Relaxed structures from a DFT study of the intrinsic stacking fault on (111) in a random zinc-blende Ga0.75Al0.25P alloy

They can include metastable forms and reference structures, such as a clean host or a free molecule. Learned potentials proposed many of the starting structures, and made any amorphous part.

The alloy (18 Al, 54 Ga and 72 P atoms), relaxed in r2SCAN:
144
Lattice="11.5812 -6.6864 0 0 13.3728 0 0 -2.2288 18.9426" pbc="T T T"
Ga 9.648 -5.572 0.391
Al 3.861 -2.23 0.39
Ga 7.72 -2.231 0.39
Al 11.579 -2.23 0.39
Ga 1.931 1.118 0.387
Ga 5.794 1.116 0.391
Ga 9.648 1.115 0.391
Ga 3.866 4.459 0.387
Ga 7.718 4.457 0.391
Al 11.578 4.454 0.39
Ga 1.931 7.799 0.392
Ga 5.792 7.799 0.392
P 9.648 -5.571 2.755
P 3.862 -2.229 2.755
P 7.722 -2.229 2.753
P 11.58 -2.228 2.755
P 1.929 1.116 2.752
P 5.794 1.114 2.754
P 9.651 1.116 2.754
P 3.864 4.462 2.752
P 7.721 4.46 2.754
P 11.575 4.458 2.755
P 1.929 7.804 2.755
P 5.792 7.802 2.754
Ga 7.719 -4.457 3.541
Ga 11.578 -4.459 3.542
Al 1.926 -1.116 3.544
Ga 5.795 -1.117 3.539
Ga 9.649 -1.112 3.541
Al 3.862 2.233 3.539
Ga 7.722 2.231 3.54
Ga 11.579 2.229 3.543
Al 1.931 5.574 3.542
Ga 5.794 5.575 3.542
Ga 9.647 5.574 3.543
Ga 3.863 8.915 3.542
P 7.72 -4.459 5.904
P 1.927 -1.117 5.909
P 5.791 -1.118 5.904
P 9.654 -1.113 5.905
P 0.002 2.226 5.905
P 3.861 2.229 5.906
P 7.72 2.23 5.904
P 1.934 5.571 5.908
P 5.791 5.573 5.906
P 9.648 5.574 5.905
P 0.001 8.912 5.905
P 3.86 8.911 5.905
Ga 11.579 -6.687 6.694
Ga 5.788 -3.348 6.691
Al 9.652 -3.344 6.692
Al 3.859 -0.002 6.696
Al 7.72 -0.001 6.692
Ga 1.931 3.343 6.696
Ga 5.79 3.347 6.693
Ga 9.651 3.345 6.685
Ga 0.006 6.686 6.694
Ga 3.862 6.686 6.696
Ga 7.718 6.687 6.692
Ga 1.931 10.025 6.692
P 5.791 -3.343 9.056
P 9.651 -3.339 9.058
P -0.001 0.005 9.057
P 3.861 -0.001 9.06
P 7.718 -0.001 9.058
P 1.93 3.344 9.058
P 5.789 3.344 9.056
P 9.65 3.343 9.052
P 0.001 6.684 9.057
P 3.865 6.685 9.057
P 7.72 6.691 9.056
P 1.934 10.026 9.055
Ga 9.648 -5.565 9.85
Ga 1.932 1.118 9.85
Ga 3.859 4.456 9.848
Al 7.718 4.461 9.849
Ga 1.935 7.795 9.846
Ga 5.791 7.804 9.849
Al 0.002 11.145 9.845
Ga 3.865 -2.23 9.85
Ga 7.718 -2.23 9.854
Ga 5.787 1.115 9.853
Al 9.65 1.111 9.852
Ga 0.002 4.456 9.852
P 9.646 -5.567 12.223
P 3.866 -2.228 12.223
P 7.72 -2.228 12.226
P 1.933 1.118 12.223
P 5.794 1.117 12.225
P 9.65 1.11 12.226
P 0 4.453 12.225
P 3.861 4.455 12.222
P 7.717 4.461 12.224
P 11.58 4.457 12.22
P 1.932 7.794 12.22
P 5.79 7.804 12.223
Ga 5.795 -3.343 13.021
Ga 9.648 -3.34 13.021
Al -0.001 0.003 13.014
Ga 3.866 0.005 13.016
Ga 7.719 -0.003 13.023
Ga 1.932 3.345 13.02
Ga 5.79 3.343 13.022
Al 9.648 3.342 13.02
Ga 0 6.678 13.02
Ga 3.864 6.683 13.014
Ga 7.716 6.691 13.021
Al 1.932 10.028 13.014
P 11.579 -6.684 15.392
P 5.794 -3.344 15.394
P 9.649 -3.345 15.394
P 3.862 0.006 15.389
P 7.719 -0.004 15.394
P 11.576 -0.005 15.391
P 1.927 3.343 15.393
P 5.796 3.341 15.395
P 9.651 3.342 15.396
P 3.866 6.688 15.388
P 7.723 6.684 15.393
P 1.924 10.034 15.39
Ga 9.649 -5.573 16.184
Al 3.859 -2.225 16.176
Ga 7.723 -2.231 16.185
Ga 11.576 -2.231 16.183
Ga 1.929 1.115 16.182
Ga 5.793 1.114 16.183
Ga 9.645 1.111 16.183
Al 3.863 4.458 16.175
Ga 7.724 4.457 16.187
Ga 11.575 4.464 16.188
Al 1.929 7.8 16.173
Ga 5.799 7.8 16.182
P 9.648 -5.573 18.546
P 3.863 -2.227 18.543
P 7.721 -2.231 18.547
P 11.58 -2.229 18.546
P 1.933 1.117 18.544
P 5.793 1.114 18.545
P 9.645 1.112 18.545
P 3.862 4.458 18.542
P 7.72 4.456 18.548
P 11.58 4.459 18.549
P 1.93 7.798 18.54
P 5.793 7.799 18.545

The alloy (18 Al, 54 Ga and 72 P atoms), relaxed in r2SCAN:
144
Lattice="11.5812 -6.6864 0 0 13.3728 0 1.9302 1.1144 18.9431" pbc="T T T"
Ga 7.72 -2.231 0.39
Al 11.579 -2.23 0.39
Ga 1.931 1.119 0.386
Ga 5.794 1.116 0.391
Ga 9.648 1.115 0.39
Ga 3.865 4.46 0.388
Ga 7.719 4.458 0.391
Al 11.578 4.454 0.39
Ga 1.931 7.8 0.392
Ga 5.792 7.799 0.391
Ga 9.648 7.801 0.391
Al 3.862 11.143 0.39
P 7.721 -2.231 2.753
P 11.578 -2.23 2.755
P 1.928 1.114 2.751
P 5.793 1.112 2.754
P 9.65 1.114 2.754
P 3.863 4.46 2.752
P 7.719 4.458 2.754
P 11.575 4.455 2.755
P 1.928 7.802 2.755
P 5.791 7.8 2.754
P 9.647 7.8 2.755
P 3.861 11.142 2.754
Ga 11.577 -4.46 3.541
Ga 5.794 -1.119 3.539
Ga 9.648 -1.114 3.541
Al 3.861 2.231 3.538
Ga 7.721 2.23 3.54
Ga 11.578 2.228 3.543
Al 1.93 5.572 3.542
Ga 5.793 5.574 3.542
Ga 9.646 5.573 3.543
Ga 3.862 8.913 3.542
Ga 7.718 8.914 3.54
Al 1.925 12.255 3.544
P 11.584 -4.459 5.905
P 5.792 -1.116 5.903
P 9.655 -1.111 5.905
P 3.863 2.231 5.905
P 7.721 2.232 5.904
P 11.583 2.228 5.905
P 1.935 5.573 5.908
P 5.791 5.575 5.906
P 9.649 5.575 5.905
P 3.861 8.913 5.905
P 7.721 8.915 5.904
P 1.928 12.258 5.908
Al 9.653 -3.343 6.692
Al 3.86 -0.001 6.695
Al 7.722 0 6.692
Ga 11.588 0.001 6.695
Ga 1.932 3.345 6.695
Ga 5.791 3.348 6.693
Ga 9.652 3.346 6.685
Ga 3.863 6.687 6.697
Ga 7.719 6.688 6.692
Ga 11.579 6.687 6.693
Ga 1.932 10.026 6.693
Ga 5.789 10.026 6.691
P 9.65 -3.34 9.058
P 3.862 -0.003 9.058
P 7.719 -0.002 9.058
P 11.583 -0.002 9.058
P 1.93 3.344 9.057
P 5.79 3.344 9.056
P 9.65 3.343 9.052
P 3.863 6.686 9.058
P 7.719 6.69 9.055
P 11.578 6.688 9.056
P 1.932 10.026 9.056
P 5.791 10.029 9.056
Ga 1.93 1.115 9.843
Ga 3.861 4.458 9.847
Al 7.721 4.46 9.849
Al 11.582 4.455 9.849
Ga 1.934 7.797 9.849
Ga 5.79 7.804 9.85
Ga 9.648 7.806 9.85
Ga 3.862 11.139 9.85
Ga 7.718 -2.231 9.854
Ga 11.581 -2.229 9.851
Ga 5.789 1.115 9.853
Al 9.651 1.113 9.852
P 7.717 -2.227 12.225
P 11.578 -2.226 12.224
P 1.928 1.115 12.218
P 5.796 1.118 12.225
P 9.653 1.115 12.227
P 3.865 4.46 12.221
P 7.726 4.46 12.225
P 11.579 4.451 12.225
P 1.931 7.795 12.223
P 5.791 7.8 12.223
P 9.646 7.803 12.223
P 3.86 11.137 12.222
Ga 9.646 -3.34 13.018
Al 3.861 0 13.011
Ga 7.726 0.001 13.022
Ga 11.581 0.001 13.024
Al 1.931 3.346 13.014
Ga 5.797 3.35 13.02
Ga 9.649 3.34 13.03
Ga 3.862 6.687 13.019
Ga 7.72 6.688 13.022
Al 11.578 6.685 13.015
Ga 1.929 10.02 13.019
Ga 5.792 10.027 13.017
P 9.654 -3.346 15.391
P 3.854 0.005 15.388
P 7.725 0 15.395
P 11.581 -0.003 15.397
P 1.929 3.345 15.391
P 9.65 3.34 15.399
P 5.793 3.35 15.392
P 3.857 6.687 15.392
P 7.726 6.686 15.395
P 11.58 6.686 15.393
P 1.925 10.025 15.391
P 5.795 10.033 15.389
Ga 7.73 -2.23 16.182
Ga 11.579 -2.231 16.184
Ga 1.923 1.12 16.188
Al 5.789 1.118 16.176
Ga 9.654 1.112 16.186
Ga 3.86 4.459 16.183
Ga 7.724 4.459 16.184
Ga 11.577 4.456 16.184
Ga 1.926 7.799 16.183
Al 5.793 7.801 16.176
Ga 9.654 7.801 16.186
Al 3.858 11.145 16.173
P 7.724 -2.23 18.545
P 11.579 -2.229 18.545
P 1.929 1.116 18.548
P 5.793 1.116 18.543
P 9.652 1.112 18.547
P 3.864 4.461 18.545
P 7.723 4.458 18.546
P 11.576 4.457 18.546
P 1.929 7.802 18.547
P 5.792 7.802 18.543
P 9.651 7.8 18.548
P 3.86 11.142 18.541

The alloy (18 Al, 54 Ga and 72 P atoms), relaxed in r2SCAN:
144
Lattice="11.5812 -6.6864 0 0 13.3728 0 -1.9302 1.1144 18.943" pbc="T T T"
Ga 9.648 -5.571 0.391
Al 3.862 -2.229 0.39
Ga 7.72 -2.231 0.39
Ga 1.931 1.118 0.387
Ga 5.793 1.116 0.391
Ga 9.648 1.115 0.39
Al -0.002 4.456 0.39
Ga 3.865 4.459 0.387
Ga 7.718 4.458 0.391
Ga 1.931 7.8 0.391
Ga 5.792 7.8 0.391
Al -0.004 11.141 0.39
P 3.863 -2.231 2.755
P 7.723 -2.231 2.753
P 1.93 1.114 2.752
P 5.795 1.112 2.754
P 9.652 1.114 2.754
P -0.001 4.457 2.755
P 3.865 4.46 2.751
P 7.722 4.458 2.754
P 1.93 7.802 2.755
P 5.793 7.8 2.753
P 9.649 7.8 2.754
P -0.004 11.142 2.755
Ga 5.796 -1.119 3.539
Ga 9.65 -1.113 3.541
Ga -0.002 2.226 3.541
Al 3.863 2.231 3.539
Ga 7.723 2.23 3.54
Al 1.932 5.572 3.542
Ga 5.795 5.574 3.541
Ga 9.648 5.573 3.543
Ga -0.001 8.914 3.543
Ga 3.863 8.913 3.542
Ga 7.72 8.914 3.54
Al 1.927 12.255 3.544
P 5.79 -1.116 5.904
P 9.653 -1.111 5.905
P 0.001 2.228 5.905
P 3.861 2.231 5.906
P 7.719 2.233 5.904
P 1.932 5.573 5.908
P 5.789 5.574 5.906
P 9.648 5.576 5.905
P 0 8.914 5.906
P 3.859 8.912 5.905
P 7.718 8.915 5.903
P 1.927 12.257 5.909
Al 9.651 -3.342 6.691
Ga -0.003 0.001 6.693
Al 3.859 -0.001 6.696
Al 7.72 0.001 6.692
Ga 1.93 3.344 6.696
Ga 5.789 3.348 6.693
Ga 9.651 3.346 6.685
Ga 0.005 6.688 6.695
Ga 3.861 6.687 6.696
Ga 7.717 6.688 6.691
Ga 1.93 10.026 6.693
Ga 5.787 10.026 6.691
P 5.79 -3.343 9.055
P 9.651 -3.338 9.056
P 0.002 0.002 9.056
P 3.862 -0.002 9.06
P 7.719 0 9.058
P 1.931 3.342 9.058
P 5.79 3.343 9.056
P 9.651 3.343 9.052
P 0.002 6.685 9.058
P 3.864 6.684 9.057
P 7.718 6.69 9.054
P 1.934 10.026 9.056
Ga 9.651 -5.567 9.843
Ga 3.859 4.456 9.848
Al 7.72 4.458 9.85
Ga 1.935 7.797 9.848
Ga 5.788 7.805 9.848
Al 0.002 11.142 9.848
Ga 3.863 -2.231 9.851
Ga 7.716 -2.229 9.853
Ga 1.933 1.116 9.85
Ga 5.787 1.114 9.854
Al 9.651 1.113 9.852
Ga 0.005 4.457 9.851
P 9.65 -5.571 12.218
P 3.859 -2.228 12.224
P 7.715 -2.225 12.225
P 1.935 1.117 12.223
P 5.791 1.115 12.227
P 9.652 1.111 12.227
P 0.005 4.46 12.223
P 3.864 4.458 12.222
P 7.72 4.453 12.225
P 1.932 7.798 12.222
P 5.787 7.803 12.222
P 0 11.137 12.223
Ga 5.786 -3.341 13.02
Al 9.65 -3.34 13.012
Al 0 -0.001 13.013
Ga 3.865 0 13.019
Ga 7.719 0.002 13.024
Ga 1.937 3.348 13.017
Ga 5.789 3.34 13.023
Ga 9.649 3.336 13.027
Ga 0.002 6.687 13.023
Ga 3.861 6.685 13.018
Al 7.718 6.686 13.015
Ga 1.934 10.025 13.018
P 9.649 -3.341 15.39
P -0.007 0.006 15.39
P 3.864 0 15.392
P 7.718 -0.002 15.396
P 5.789 3.34 15.395
P 9.645 3.34 15.396
P 1.933 3.35 15.39
P -0.003 6.686 15.395
P 3.866 6.684 15.392
P 7.72 6.687 15.393
P 1.935 10.032 15.39
P 5.793 10.027 15.392
Ga 9.643 -5.565 16.188
Ga 3.869 -2.229 16.182
Ga 7.718 -2.23 16.184
Al 1.929 1.119 16.176
Ga 5.792 1.113 16.185
Ga 9.645 1.113 16.184
Ga -0.001 4.457 16.182
Ga 3.863 4.458 16.184
Ga 7.714 4.456 16.184
Al 1.933 7.8 16.176
Ga 5.793 7.8 16.186
Al -0.001 11.146 16.174
P 9.649 -5.57 18.548
P 3.862 -2.23 18.545
P 7.718 -2.23 18.545
P 1.932 1.117 18.543
P 5.79 1.113 18.547
P 9.649 1.115 18.547
P 0.003 4.461 18.545
P 3.862 4.458 18.546
P 7.714 4.457 18.545
P 1.931 7.802 18.542
P 5.79 7.8 18.548
P 0 11.143 18.541

The alloy (18 Al, 54 Ga and 72 P atoms), relaxed in r2SCAN:
144
Lattice="11.5812 -6.6864 0 0 13.3728 0 1.9302 1.1144 18.943" pbc="T T T"
Ga 7.721 -2.23 0.394
Al 11.58 -2.229 0.388
Ga 1.931 1.119 0.392
Ga 5.794 1.116 0.395
Ga 9.648 1.116 0.395
Ga 3.864 4.459 0.392
Ga 7.717 4.458 0.396
Al 11.578 4.454 0.386
Ga 1.932 7.799 0.397
Ga 5.792 7.799 0.396
Ga 9.648 7.802 0.396
Al 3.864 11.142 0.387
P 7.723 -2.23 2.756
P 11.58 -2.229 2.755
P 1.929 1.115 2.755
P 5.794 1.112 2.757
P 9.651 1.115 2.757
P 3.864 4.461 2.755
P 7.721 4.459 2.758
P 11.576 4.457 2.753
P 1.93 7.803 2.759
P 5.792 7.801 2.757
P 9.649 7.801 2.759
P 3.863 11.143 2.753
Ga 11.578 -4.458 3.545
Ga 5.794 -1.119 3.541
Ga 9.65 -1.113 3.543
Al 3.862 2.232 3.541
Ga 7.722 2.23 3.543
Ga 11.579 2.23 3.544
Al 1.93 5.573 3.545
Ga 5.794 5.574 3.545
Ga 9.648 5.573 3.546
Ga 3.863 8.915 3.545
Ga 7.719 8.915 3.543
Al 1.927 12.255 3.545
P 11.582 -4.46 5.908
P 5.79 -1.118 5.905
P 9.653 -1.112 5.907
P 3.859 2.229 5.908
P 7.718 2.231 5.906
P 11.581 2.228 5.907
P 1.932 5.572 5.91
P 5.789 5.573 5.909
P 9.648 5.574 5.908
P 3.859 8.911 5.907
P 7.719 8.913 5.906
P 1.926 12.256 5.91
Al 9.652 -3.343 6.694
Al 3.859 -0.002 6.697
Al 7.719 -0.001 6.695
Ga 11.586 0.001 6.696
Ga 1.93 3.345 6.699
Ga 5.788 3.347 6.695
Ga 9.65 3.345 6.687
Ga 3.861 6.687 6.699
Ga 7.717 6.687 6.694
Ga 11.578 6.686 6.697
Ga 1.93 10.025 6.694
Ga 5.788 10.024 6.693
P 9.653 -3.339 9.06
P 3.862 -0.002 9.061
P 7.719 -0.001 9.062
P 11.584 0 9.059
P 1.93 3.344 9.061
P 5.788 3.344 9.058
P 9.651 3.344 9.054
P 3.865 6.686 9.061
P 7.72 6.691 9.058
P 11.581 6.69 9.06
P 1.935 10.027 9.057
P 5.793 10.029 9.058
Ga 7.72 -2.231 9.85
Ga 11.584 -2.227 9.848
Ga 1.933 1.117 9.845
Al 9.651 1.114 9.848
Ga 3.859 4.458 9.846
Al 7.718 4.459 9.845
Al 11.584 4.456 9.845
Ga 1.935 7.798 9.845
Ga 5.791 7.804 9.847
Ga 9.65 7.807 9.845
Ga 3.865 11.141 9.846
Ga 5.787 1.115 9.851
P 7.722 -2.228 12.211
P 11.581 -2.224 12.211
P 1.93 1.115 12.209
P 5.791 1.116 12.212
P 9.651 1.115 12.213
P 3.859 4.458 12.209
P 7.717 4.456 12.211
P 11.58 4.455 12.211
P 1.931 7.798 12.209
P 5.792 7.799 12.209
P 9.649 7.801 12.21
P 3.863 11.14 12.208
Al 11.58 -4.453 13.003
Ga 5.793 -1.116 12.998
Ga 9.651 -1.112 13.005
Ga 3.86 2.231 13.001
Ga 7.721 2.228 13.008
Ga 11.583 2.223 13.008
Ga 1.931 5.574 13.004
Ga 5.787 5.569 13.004
Al 9.647 5.57 13.007
Ga 3.861 8.911 12.998
Ga 7.719 8.918 13.002
Al 1.931 12.257 13.003
P 11.578 -4.455 15.379
P 5.795 -1.117 15.372
P 9.655 -1.111 15.378
P 3.857 2.228 15.376
P 7.726 2.231 15.379
P 11.582 2.229 15.38
P 1.928 5.572 15.378
P 5.791 5.567 15.377
P 9.648 5.576 15.382
P 3.857 8.911 15.372
P 7.725 8.915 15.376
P 1.926 12.262 15.378
Ga 7.73 -2.23 16.171
Ga 11.579 -2.229 16.175
Ga 1.925 1.121 16.177
Al 5.794 1.116 16.168
Ga 9.655 1.115 16.175
Ga 3.859 4.455 16.171
Ga 7.723 4.457 16.177
Ga 11.575 4.457 16.176
Ga 1.928 7.799 16.174
Al 5.79 7.799 16.167
Ga 9.653 7.803 16.181
Al 3.859 11.142 16.165
P 7.726 -2.232 18.545
P 11.578 -2.23 18.547
P 1.929 1.119 18.548
P 5.793 1.117 18.544
P 9.652 1.113 18.548
P 3.864 4.459 18.544
P 7.721 4.457 18.549
P 11.573 4.457 18.547
P 1.929 7.804 18.547
P 5.792 7.8 18.544
P 3.862 11.14 18.541
P 9.651 7.799 18.552

The alloy (18 Al, 54 Ga and 72 P atoms), relaxed in r2SCAN:
144
Lattice="11.5812 -6.6864 0 0 13.3728 0 -1.9302 1.1144 18.9426" pbc="T T T"
Ga 9.647 -5.57 0.396
Al 3.863 -2.231 0.388
Ga 7.721 -2.231 0.394
Ga 1.93 1.119 0.391
Ga 5.794 1.116 0.396
Ga 9.647 1.116 0.394
Al -0.002 4.458 0.388
Ga 3.866 4.458 0.392
Ga 7.716 4.458 0.396
Ga 1.931 7.799 0.397
Ga 5.793 7.797 0.396
Al -0.005 11.141 0.386
P 3.862 -2.23 2.754
P 7.722 -2.23 2.756
P 1.928 1.115 2.755
P 5.793 1.113 2.758
P 9.65 1.115 2.756
P -0.003 4.458 2.754
P 3.864 4.461 2.755
P 7.72 4.459 2.758
P 1.929 7.803 2.759
P 5.792 7.8 2.758
P 9.648 7.801 2.759
P -0.006 11.143 2.753
Ga 5.794 -1.119 3.541
Ga 9.65 -1.113 3.543
Ga -0.003 2.228 3.544
Al 3.861 2.232 3.542
Ga 7.722 2.23 3.543
Al 1.93 5.573 3.544
Ga 5.794 5.574 3.546
Ga 9.648 5.573 3.546
Ga -0.002 8.916 3.544
Ga 3.863 8.914 3.544
Ga 7.719 8.915 3.544
Al 1.926 12.255 3.545
P 5.792 -1.118 5.906
P 9.655 -1.112 5.908
P 0.003 2.227 5.908
P 3.862 2.229 5.908
P 7.72 2.231 5.906
P 1.934 5.572 5.91
P 5.791 5.573 5.909
P 9.65 5.575 5.908
P 0.002 8.914 5.906
P 3.861 8.911 5.907
P 7.721 8.913 5.907
P 1.929 12.256 5.91
Al 9.653 -3.343 6.694
Ga -0.001 0 6.696
Al 3.86 -0.002 6.698
Al 7.721 -0.001 6.695
Ga 1.931 3.345 6.699
Ga 5.79 3.347 6.695
Ga 9.652 3.345 6.687
Ga 0.006 6.688 6.696
Ga 3.862 6.686 6.699
Ga 7.719 6.687 6.694
Ga 1.932 10.025 6.694
Ga 5.789 10.024 6.694
P 5.791 -3.344 9.058
P 9.65 -3.338 9.06
P -0.001 0.004 9.06
P 3.86 -0.002 9.062
P 7.717 -0.001 9.062
P 1.928 3.344 9.061
P 5.786 3.343 9.059
P 9.649 3.344 9.054
P 0.001 6.687 9.059
P 3.863 6.686 9.061
P 7.718 6.69 9.058
P 1.933 10.027 9.057
Ga 9.648 -5.566 9.845
Ga 3.864 -2.232 9.847
Ga 1.931 1.117 9.846
Al 9.649 1.114 9.847
Ga 0.002 4.46 9.848
Ga 3.858 4.457 9.845
Al 7.716 4.458 9.845
Ga 1.934 7.798 9.846
Ga 5.79 7.804 9.847
Al 0.001 11.143 9.843
Ga 7.718 -2.231 9.852
Ga 5.786 1.114 9.851
P 9.648 -5.571 12.209
P 3.866 -2.233 12.209
P 7.722 -2.228 12.213
P 1.931 1.116 12.209
P 5.793 1.114 12.213
P 9.65 1.115 12.212
P 0.001 4.463 12.21
P 3.861 4.458 12.209
P 7.716 4.455 12.211
P 1.935 7.799 12.209
P 5.792 7.799 12.21
P 0 11.142 12.209
Ga 7.718 -4.456 13.003
Al 1.935 -1.117 13.002
Ga 5.793 -1.116 13.002
Ga 9.651 -1.112 13.005
Al -0.002 2.234 13.002
Ga 3.865 2.231 13.002
Ga 7.719 2.227 13.009
Ga 1.933 5.571 13.001
Ga 5.787 5.572 13.005
Al 9.645 5.571 13.006
Ga 0.001 8.908 13.003
Ga 3.866 8.913 13.001
P 7.718 -4.455 15.377
P 1.937 -1.117 15.376
P 5.794 -1.112 15.376
P 9.65 -1.114 15.378
P -0.004 2.23 15.378
P 3.866 2.229 15.376
P 7.72 2.229 15.38
P 1.933 5.567 15.375
P 5.787 5.574 15.378
P 9.644 5.577 15.379
P -0.003 8.912 15.375
P 3.865 8.914 15.375
Ga 9.643 -5.565 16.178
Ga 3.873 -2.232 16.174
Ga 7.72 -2.229 16.172
Al 1.932 1.117 16.171
Ga 5.794 1.115 16.175
Ga 9.647 1.114 16.173
Ga 0 4.458 16.174
Ga 3.864 4.455 16.174
Ga 7.713 4.458 16.174
Al 1.931 7.798 16.167
Ga 5.793 7.801 16.175
Al -0.002 11.143 16.167
P 9.648 -5.567 18.549
P 3.866 -2.233 18.546
P 7.718 -2.23 18.544
P 1.933 1.117 18.546
P 5.79 1.112 18.547
P 9.649 1.119 18.547
P 0.004 4.461 18.546
P 3.862 4.457 18.547
P 7.711 4.457 18.546
P 1.932 7.8 18.544
P 5.791 7.798 18.549
P 0 11.141 18.543

The alloy (18 Al, 54 Ga and 72 P atoms), relaxed in r2SCAN:
144
Lattice="11.5812 -6.6864 0 0 13.3728 0 0 -2.2288 18.9429" pbc="T T T"
Ga 9.647 -5.572 0.396
Al 3.863 -2.232 0.388
Ga 7.72 -2.23 0.395
Al 11.579 -2.229 0.389
Ga 1.931 1.118 0.391
Ga 5.794 1.115 0.396
Ga 9.647 1.117 0.394
Ga 3.866 4.458 0.393
Ga 7.717 4.457 0.396
Al 11.577 4.454 0.386
Ga 1.932 7.799 0.397
Ga 5.792 7.798 0.396
P 9.648 -5.573 2.758
P 3.862 -2.231 2.754
P 7.722 -2.231 2.757
P 11.579 -2.229 2.755
P 1.928 1.114 2.755
P 5.794 1.112 2.758
P 9.65 1.115 2.756
P 3.864 4.46 2.756
P 7.72 4.458 2.758
P 11.575 4.456 2.753
P 1.929 7.803 2.759
P 5.792 7.8 2.757
Ga 7.719 -4.458 3.543
Ga 11.578 -4.459 3.544
Al 1.926 -1.119 3.545
Ga 5.794 -1.119 3.542
Ga 9.65 -1.113 3.543
Al 3.861 2.231 3.541
Ga 7.722 2.23 3.543
Ga 11.579 2.229 3.544
Al 1.93 5.573 3.544
Ga 5.794 5.574 3.545
Ga 9.648 5.572 3.546
Ga 3.863 8.914 3.545
P 7.72 -4.457 5.906
P 1.927 -1.114 5.91
P 5.791 -1.116 5.906
P 9.654 -1.11 5.907
P 0.002 2.228 5.908
P 3.86 2.231 5.908
P 7.719 2.233 5.906
P 1.933 5.574 5.91
P 5.79 5.575 5.909
P 9.649 5.576 5.908
P 0 8.916 5.906
P 3.86 8.914 5.907
Ga 11.579 -6.685 6.697
Ga 5.789 -3.347 6.694
Al 9.652 -3.341 6.694
Al 3.859 -0.001 6.697
Al 7.72 0.001 6.695
Ga 1.931 3.346 6.699
Ga 5.789 3.348 6.695
Ga 9.651 3.346 6.687
Ga 0.005 6.689 6.696
Ga 3.861 6.688 6.699
Ga 7.718 6.688 6.695
Ga 1.931 10.027 6.694
P 5.792 -3.345 9.058
P 9.651 -3.341 9.06
P -0.001 0.002 9.061
P 3.861 -0.004 9.062
P 7.718 -0.003 9.062
P 1.93 3.342 9.06
P 5.787 3.342 9.058
P 9.65 3.342 9.054
P 0.002 6.685 9.059
P 3.864 6.684 9.061
P 7.719 6.688 9.058
P 1.934 10.026 9.057
Ga 9.649 -5.567 9.846
Ga 3.865 -2.233 9.847
Ga 1.932 1.116 9.845
Al 9.65 1.112 9.848
Ga 0.002 4.458 9.847
Ga 3.858 4.456 9.846
Al 7.718 4.457 9.845
Ga 1.935 7.797 9.844
Ga 5.79 7.803 9.846
Al 0.002 11.141 9.844
Ga 7.719 -2.232 9.851
Ga 5.787 1.113 9.851
P 9.648 -5.57 12.211
P 3.865 -2.231 12.209
P 7.722 -2.227 12.212
P 1.93 1.116 12.21
P 5.793 1.115 12.212
P 9.65 1.116 12.213
P -0.001 4.462 12.21
P 3.861 4.458 12.209
P 7.718 4.456 12.211
P 1.932 7.801 12.207
P 5.792 7.8 12.209
P -0.001 11.143 12.21
Ga 7.718 -4.455 13.004
Al 1.932 -1.116 13.004
Ga 5.795 -1.114 13.001
Ga 9.651 -1.111 13.005
Al -0.001 2.233 13.003
Ga 3.863 2.228 13.002
Ga 7.719 2.228 13.009
Ga 1.93 5.573 12.998
Ga 5.789 5.573 13.003
Al 9.647 5.571 13.007
Ga 0 8.912 13.006
Ga 3.864 8.912 12.999
P 7.723 -4.454 15.378
P 11.579 -4.457 15.38
P 1.928 -1.115 15.378
P 5.797 -1.113 15.375
P 9.651 -1.114 15.378
P 3.862 2.223 15.376
P 7.719 2.232 15.38
P 11.577 2.233 15.378
P 1.926 5.567 15.372
P 5.793 5.571 15.376
P 9.648 5.575 15.381
P 3.866 8.913 15.373
Ga 9.648 -5.571 16.178
Al 3.865 -2.227 16.169
Ga 7.724 -2.227 16.174
Ga 11.577 -2.228 16.176
Ga 1.93 1.114 16.176
Ga 5.795 1.113 16.174
Ga 9.646 1.115 16.171
Al 3.859 4.455 16.167
Ga 7.722 4.459 16.178
Ga 11.575 4.463 16.177
Al 1.93 7.797 16.164
Ga 5.799 7.799 16.172
P 9.647 -5.573 18.549
P 3.864 -2.227 18.545
P 7.721 -2.231 18.547
P 11.58 -2.224 18.549
P 1.934 1.116 18.547
P 5.792 1.113 18.547
P 9.643 1.114 18.544
P 3.861 4.456 18.544
P 11.579 4.461 18.548
P 1.931 7.797 18.541
P 5.796 7.797 18.545
P 7.72 4.455 18.551
